Relaxed structures from a DFT study of N on O's site next to Si on Hf's site in HfO2 (P21/c); on the O site with 3 Hf at a mean 2.08 Å

They can include metastable forms, forms that only their symmetry keeps from distorting, and reference structures, such as a clean host or a free molecule. Many lattices were held, and may come from another functional. Learned potentials proposed many of the starting structures, and made any amorphous part.

A supercell with the defect (47 Hf, 1 N, 95 O and 1 Si atoms, charge +2, net moment 1 μB), relaxed in HSE06:
144
Lattice="-4.2489 10.3633 -5.2169 4.2489 10.3633 5.2169 11.0918 -5.1816 -5.2374" pbc="T T T"
Hf 7.607 5.253 -8.838
O 6.132 6.507 -7.92
O 6.65 3.866 -7.703
O 6.678 9.027 -7.739
O 8.533 6.196 -7.22
O 8.495 11.228 -7.078
O 8.489 0.881 -7.028
O 3.352 6.052 -7.03
Hf 5.091 10.144 -6.763
Hf 5.032 4.981 -6.711
Hf 7.292 2.359 -6.286
Hf 2.179 7.568 -6.302
Hf 7.3 7.57 -6.307
O 8.993 3.536 -6.05
O 9.081 -1.749 -6.04
O 3.889 3.466 -6.002
O -1.209 8.645 -6.027
O 3.904 8.652 -6.031
O 8.998 8.687 -5.993
O 0.798 11.464 -5.462
O 10.86 6.435 -5.422
O 5.732 11.622 -5.358
O 10.867 1.246 -5.346
O 5.743 1.253 -5.345
O 0.617 6.435 -5.325
O 5.74 6.44 -5.319
O 10.852 11.622 -5.319
O 11.062 -3.954 -5.247
O 6.198 3.915 -5.077
O 1.107 9.037 -5.095
O 6.215 9.101 -5.12
O 8.075 1.709 -4.461
O 8.089 6.83 -4.491
O 8.044 12.039 -4.462
O 2.948 6.88 -4.423
O 2.966 12.093 -4.427
Hf 9.711 13.132 -4.15
Hf 9.774 -2.366 -4.131
Hf 4.627 2.802 -4.122
Hf 9.776 2.809 -4.146
Hf -0.464 8.003 -4.147
Hf 4.634 8 -4.146
Hf 9.76 7.991 -4.145
Hf 4.656 13.189 -4.143
Hf 1.739 10.617 -3.768
Hf 6.877 0.22 -3.72
Hf 12.024 0.196 -3.722
Hf 1.763 5.403 -3.7
Hf 6.877 5.394 -3.688
Hf 11.988 5.391 -3.722
Hf 6.855 10.568 -3.697
Hf 11.99 10.587 -3.691
Si -0.205 13.52 -3.729
Hf 6.881 15.76 -3.71
O -1.645 9.603 -3.492
O 8.605 -0.881 -3.427
O 3.46 4.289 -3.354
O 8.569 4.275 -3.399
O 3.448 9.509 -3.44
O 8.569 9.461 -3.402
O 3.467 14.68 -3.396
O 8.594 14.66 -3.403
O 0.184 12.045 -2.926
O 5.323 1.34 -2.778
O 10.456 1.318 -2.766
O 10.447 6.51 -2.761
O 5.287 6.507 -2.706
O 0.217 6.553 -2.717
O 5.295 11.696 -2.733
O 10.422 11.715 -2.721
O 5.315 16.885 -2.733
O 5.794 -1.326 -2.512
O 10.887 3.841 -2.517
O 0.654 3.85 -2.53
O 5.755 9.03 -2.509
O 10.903 9.035 -2.501
O 0.608 9.119 -2.501
O 5.79 14.214 -2.509
O 5.766 3.868 -2.4
O 0.701 14.312 -2.418
O 7.66 0.906 -1.863
O 2.472 0.86 -1.822
O 2.494 6.024 -1.785
O 12.754 6.048 -1.83
O 7.638 6.098 -1.846
O 2.418 11.23 -1.839
O 7.619 11.247 -1.834
O 2.518 16.441 -1.8
Hf 4.219 -0.23 -1.554
Hf 4.176 10.162 -1.555
Hf -0.896 4.98 -1.525
Hf 4.247 5.033 -1.519
Hf 9.328 4.965 -1.536
Hf 9.332 10.147 -1.538
Hf -0.942 10.171 -1.546
Hf 4.242 15.34 -1.528
Hf -0.904 15.368 -1.438
Hf 1.218 2.35 -1.217
Hf 6.455 2.323 -1.092
Hf 11.534 2.362 -1.119
Hf 1.316 7.576 -1.084
Hf 6.459 7.585 -1.092
Hf 11.573 7.554 -1.106
Hf 6.429 12.731 -1.095
Hf 1.345 12.76 -1.072
Hf 1.329 17.932 -1.071
O 2.986 3.372 -0.87
O 13.249 3.443 -0.82
O 8.12 3.522 -0.767
O 3.03 8.647 -0.808
O 8.165 8.66 -0.805
O 3.043 13.842 -0.8
O 4.922 6.428 -0.109
O 10.012 6.444 -0.134
O 4.849 11.619 -0.129
O 0.296 3.899 0.107
O 10.479 3.922 0.092
O 0.234 9.093 0.116
O 5.338 9.103 0.101
O 10.494 9.103 0.095
O 0.234 14.289 0.146
O 5.355 14.292 0.102
O 0.189 19.427 0.124
N 2.911 2.533 0.202
O 5.124 3.864 0.338
O 2.103 6.857 0.774
O 7.211 6.919 0.786
O 12.341 6.876 0.77
O 2.064 12.079 0.791
O 7.162 12.082 0.793
O 2.058 17.293 0.821
Hf 3.792 7.987 1.081
Hf 8.928 7.999 1.068
Hf 3.774 13.181 1.056
Hf 6.008 10.559 1.503
Hf 6.054 5.463 1.558
O 2.599 9.459 1.827
O 7.726 9.496 1.768
O 2.613 14.691 1.807
O 2.764 4.236 1.86
O 4.451 6.547 2.512
O 4.389 11.688 2.488
O 4.917 9.043 2.727
Hf 3.337 10.103 3.688
